Relaxed structures from a DFT study of gaseous TiCl3(OAc); name: (acetato)trichlorotitanium

They can include metastable forms and fragments. An ion may have rearranged or come apart. Learned potentials proposed many of the starting structures.

The neutral form of TiCl3(OAc) (2 C, 3 Cl, 3 H, 2 O and 1 Ti atoms, singlet), relaxed in ωB97X-D3(BJ):
11
pbc="F F F"
Ti 0.326 0.312 -1.77
Cl 0.453 -1.593 -2.795
Cl -1.126 1.406 -2.981
Cl 2.113 1.518 -1.994
O 1.008 -0.514 0.046
C -0.052 -0.11 0.587
C -0.388 -0.34 2.018
O -0.866 0.521 -0.188
H 0.478 -0.726 2.552
H -0.743 0.591 2.462
H -1.205 -1.065 2.064

The cation of TiCl3(OAc) (2 C, 3 Cl, 3 H, 2 O and 1 Ti atoms, charge +1, doublet), relaxed in ωB97X-D3(BJ):
11
pbc="F F F"
Ti 0.481 -0.268 -1.601
Cl -0.281 -1.983 -2.551
Cl 0.625 1.506 -3.028
Cl 2.652 0.141 -2.175
O 0.842 -0.618 0.277
C -0.226 0.027 0.595
C -0.71 0.162 1.978
O -0.843 0.523 -0.423
H 0.123 0.095 2.676
H -1.27 1.091 2.088
H -1.393 -0.676 2.164

The anion of TiCl3(OAc) (2 C, 3 Cl, 3 H, 2 O and 1 Ti atoms, charge -1, doublet), relaxed in ωB97X-D3(BJ):
11
pbc="F F F"
Ti -0.59 0.208 1.773
Cl -2.64 -0.81 1.963
Cl -0.903 2.326 2.638
Cl 0.94 -0.772 3.175
O 0.011 1.021 -0.026
C 0.199 -0.123 -0.571
C 0.667 -0.177 -2.001
O -0.015 -1.153 0.097
H -0.088 0.288 -2.639
H 1.588 0.402 -2.101
H 0.832 -1.209 -2.308

The neutral form of TiCl2(OAc) (2 C, 2 Cl, 3 H, 2 O and 1 Ti atoms, doublet), relaxed in ωB97X-D3(BJ):
10
pbc="F F F"
Ti -0.656 0.26 1.903
Cl 0.877 0.289 3.497
Cl -2.822 0.5 2.286
O -0.226 -1.039 0.402
C 0.085 -0.051 -0.342
C 0.586 -0.24 -1.732
O -0.031 1.111 0.172
H 0.202 0.553 -2.373
H 1.676 -0.158 -1.708
H 0.309 -1.224 -2.105

The cation of TiCl2(OAc) (2 C, 2 Cl, 3 H, 2 O and 1 Ti atoms, charge +1, singlet), relaxed in ωB97X-D3(BJ):
10
pbc="F F F"
Ti 1.413 -1.016 0.835
Cl 3.416 -0.348 0.807
Cl 1.054 -2.846 1.827
O 0.416 -0.735 -0.774
C -0.274 0.168 -0.157
C -1.344 0.949 -0.793
O 0.084 0.335 1.077
H -2.158 1.097 -0.082
H -1.678 0.461 -1.707
H -0.928 1.934 -1.034

The anion of TiCl2(OAc) (2 C, 2 Cl, 3 H, 2 O and 1 Ti atoms, charge -1, triplet), relaxed in ωB97X-D3(BJ):
10
pbc="F F F"
Ti -0.693 0.268 1.971
Cl 0.873 0.326 3.768
Cl -2.99 0.528 2.557
O -0.207 -1.068 0.292
C 0.095 -0.058 -0.406
C 0.624 -0.249 -1.81
O -0.017 1.114 0.057
H 0.249 0.541 -2.461
H 1.714 -0.17 -1.776
H 0.352 -1.232 -2.191
